Relaxed surfaces of Fe6Si2B (P-62m)

Miller indices refer to the conventional cell with roughly a = 6.2 Å, c = 2.9 Å. A slab's termination, or an adsorbate's site, needn't be the most stable one. Unless it was free, the lattice is the bulk crystal's, which may come from another functional.

A (11-21) slab (4 B, 24 Fe and 8 Si atoms, net moment 51.8 μB), relaxed in RPBE with the first 18 atoms held:
36
Lattice="6.895 0 0 -1.5344 6.7221 0 0 0 21.6881" pbc="T T F"
B 0.58 0.727 5.959
Fe 4.681 5.87 6.007
Fe 2.594 1.226 6.408
Fe 0.618 2.802 6.408
Fe 2.961 3.713 6.493
Fe 5.375 1.335 6.742
Si 5.339 3.729 6.672
Fe 0.105 5.538 6.742
Si 2.448 6.035 6.672
Fe 0.595 0.746 7.967
B 1.913 2.399 8.001
Fe 4.272 5.357 8.492
Fe 3.912 2.811 8.554
Fe 1.87 4.439 8.554
Fe 2.996 0.424 8.828
Fe -0.253 3.016 8.828
Si 5.361 0.958 9.074
Si -0.259 5.439 9.074
Fe 1.875 2.351 10.117
B 3.187 3.997 10.167
Fe 0.182 0.228 10.634
Fe 5.178 4.425 10.724
Fe 3.162 6.033 10.724
Fe 4.273 2.029 10.963
Fe 1.028 4.617 10.963
Si 2.544 0.334 11.199
Si -0.24 2.554 11.199
Fe 3.12 3.913 12.304
B 4.408 5.527 12.488
Fe 1.545 1.937 12.695
Fe 5.94 0.88 12.757
Fe -0.464 5.987 12.757
Fe 5.585 3.633 12.981
Fe 2.299 6.253 12.981
Si 3.884 1.917 13.432
Si 1.004 4.214 13.432

A (11-21) slab with O added as an adsorbate (4 B, 24 Fe, 1 O and 8 Si atoms, net moment 52.2 μB), relaxed in RPBE with the first 18 atoms held:
37
Lattice="6.895 0 0 -1.5344 6.7221 0 0 0 21.6881" pbc="T T F"
Si 3.883 1.917 5.75
Si 1.005 4.212 5.75
Fe 5.572 3.647 6.2
Fe 2.315 6.244 6.2
Fe 5.942 0.878 6.418
Fe -0.466 5.988 6.418
Fe 1.549 1.943 6.498
B 4.411 5.531 6.723
Fe 3.123 3.916 6.897
Si 2.551 0.317 7.967
Si -0.259 2.557 7.967
Fe 4.272 2.023 8.213
Fe 1.022 4.615 8.213
Fe 0.187 0.234 8.549
Fe 5.187 4.411 8.487
Fe 3.146 6.038 8.487
B 3.189 3.998 9.04
Fe 1.87 2.346 9.074
Si 5.378 0.968 10.076
Si -0.253 5.459 10.076
Fe 3.033 0.438 10.409
Fe -0.248 3.054 10.409
Fe 3.944 2.822 10.641
Fe 1.873 4.473 10.641
Fe 4.279 5.366 10.7
B 1.915 2.401 11.148
Fe 0.593 0.743 11.24
Fe 5.334 1.33 12.389
Fe 0.109 5.496 12.389
Si 5.35 3.722 12.516
Si 2.438 6.045 12.516
Fe 2.995 3.756 12.657
Fe 2.643 1.261 12.794
Fe 0.641 2.857 12.794
Fe 4.677 5.865 13.105
B 0.526 0.66 13.491
O 1.231 1.544 14.244

A (11-21) slab (4 B, 24 Fe and 8 Si atoms, net moment 52 μB), relaxed in RPBE with the first 18 atoms held:
36
Lattice="6.895 0 0 -1.5344 6.7221 0 0 0 21.6881" pbc="T T F"
Si 3.883 1.917 5.75
Si 1.005 4.212 5.75
Fe 5.572 3.647 6.2
Fe 2.315 6.244 6.2
Fe 5.942 0.878 6.418
Fe -0.466 5.988 6.418
Fe 1.549 1.943 6.498
B 4.411 5.531 6.723
Fe 3.123 3.916 6.897
Si 2.551 0.317 7.967
Si -0.259 2.557 7.967
Fe 4.272 2.023 8.213
Fe 1.022 4.615 8.213
Fe 0.187 0.234 8.549
Fe 5.187 4.411 8.487
Fe 3.146 6.038 8.487
B 3.189 3.998 9.04
Fe 1.87 2.346 9.074
Si 5.369 0.971 10.076
Si -0.248 5.451 10.076
Fe 3.054 0.418 10.409
Fe -0.272 3.07 10.409
Fe 3.943 2.823 10.649
Fe 1.875 4.472 10.649
Fe 4.288 5.377 10.751
Fe 0.606 0.76 11.105
B 1.923 2.411 11.138
Fe 5.391 1.323 12.413
Fe 0.09 5.55 12.413
Si 5.343 3.724 12.558
Si 2.442 6.038 12.558
Fe 2.962 3.714 12.693
Fe 2.586 1.233 12.754
Fe 0.627 2.795 12.754
B 0.578 0.725 13.146
Fe 4.682 5.871 13.2
